Relaxed crystal structures

Sc5CCl8 (C2/m), relaxed in r2SCAN:
{"group": "C2/m", "cell": {"a": 17.974, "b": 3.531, "c": 12.116, "beta": 130.15}, "sites": [["Sc", "2a", 0, 0, 0], ["Sc", "4i", 0.1609, 0, 0.672], ["Sc", "4i", 0.4892, 0, 0.6141], ["C", "2c", 0, 0, 0.5], ["Cl", "4i", 0.0262, 0, 0.2336], ["Cl", "4i", 0.3013, 0, 0.4365], ["Cl", "4i", 0.3273, 0, 0.1661], ["Cl", "4i", 0.3687, 0, 0.8944]]}

Sc7P3 (P63mc), relaxed in r2SCAN:
{"group": "P6_3mc", "cell": {"a": 8.97, "c": 5.677}, "sites": [["Sc", "2b", "1/3", "2/3", 0], ["Sc", "6c", 0.1237, 0.8763, 0.1714], ["Sc", "6c", 0.4652, 0.5348, 0.4359], ["P", "6c", 0.1915, 0.8085, 0.7283]]}

PrScSi (I4/mmm), relaxed in r2SCAN:
{"group": "I4/mmm", "cell": {"a": 4.317, "c": 16.029}, "sites": [["Pr", "4e", 0, 0, 0.1773], ["Sc", "4c", 0, 0.5, 0], ["Si", "4e", 0, 0, 0.3802]]}
